Relaxed point defects in MnAl3 (I4/mmm)

Each is one defect in a periodic cell, named by the atoms that it adds and removes. Nearby atoms may have rearranged, and its site needn't be the most stable one. Unless it was free, the lattice is the bulk crystal's, which may come from another functional.

One Mn vacancy (Al48Mn15, net moment 2.4 μB), relaxed in r2SCAN:
63
Lattice="7.6534 7.6534 0 -7.6534 0 -7.853 -15.3068 15.3068 -15.706" pbc="T T T"
Al -21.045 15.307 -21.602
Al -15.307 21.045 -21.602
Mn -17.22 17.22 -19.652
Al -15.307 15.307 -19.599
Al -17.227 11.48 -17.677
Al -15.307 13.392 -17.663
Al -13.392 15.307 -17.663
Al -11.48 17.227 -17.677
Al -13.386 19.133 -17.677
Al -11.48 21.04 -17.677
Mn -15.307 11.511 -15.706
Al -13.392 13.392 -15.706
Mn -11.511 15.307 -15.706
Al -9.576 17.23 -15.706
Al -13.391 7.653 -13.747
Al -11.48 9.574 -13.735
Al -13.386 11.48 -13.735
Al -9.574 11.48 -13.735
Al -11.48 13.386 -13.735
Al -7.653 13.391 -13.747
Al -9.569 15.307 -13.747
Al -7.653 17.223 -13.747
Mn -9.566 5.741 -11.76
Al -11.48 7.653 -11.78
Mn -9.566 9.566 -11.76
Mn -5.741 9.566 -11.76
Al -11.48 11.48 -11.78
Al -7.653 11.48 -11.78
Mn -9.566 13.394 -11.799
Mn -5.741 13.394 -11.799
Mn -5.741 17.22 -11.799
Al -9.574 3.827 -9.824
Al -7.653 5.737 -9.812
Al -5.737 7.653 -9.812
Al -7.653 9.569 -9.812
Al -3.827 9.574 -9.824
Al -5.733 11.48 -9.824
Al -3.827 13.386 -9.824
Al -1.916 15.307 -9.812
Mn -7.653 3.796 -7.853
Al -5.731 5.731 -7.853
Mn -7.653 7.653 -7.853
Mn -3.796 7.653 -7.853
Al -5.731 9.576 -7.853
Al -1.915 9.568 -7.853
Mn -3.827 11.48 -7.853
Al -1.923 13.384 -7.853
Al -3.827 1.92 -5.882
Al -5.733 3.827 -5.882
Al -1.92 3.827 -5.882
Al -3.827 5.733 -5.882
Al -1.915 7.653 -5.896
Al 0 9.568 -5.896
Al 0 7.653 -3.96
Al -3.827 0 -3.927
Al -3.827 3.827 -3.927
Al 0 3.827 -3.927
Mn 1.913 5.741 -3.907
Al 0 1.915 -1.957
Al 5.738 7.653 -1.957
Al 1.915 1.915 0
Mn 3.827 3.827 0
Al 5.739 5.739 0
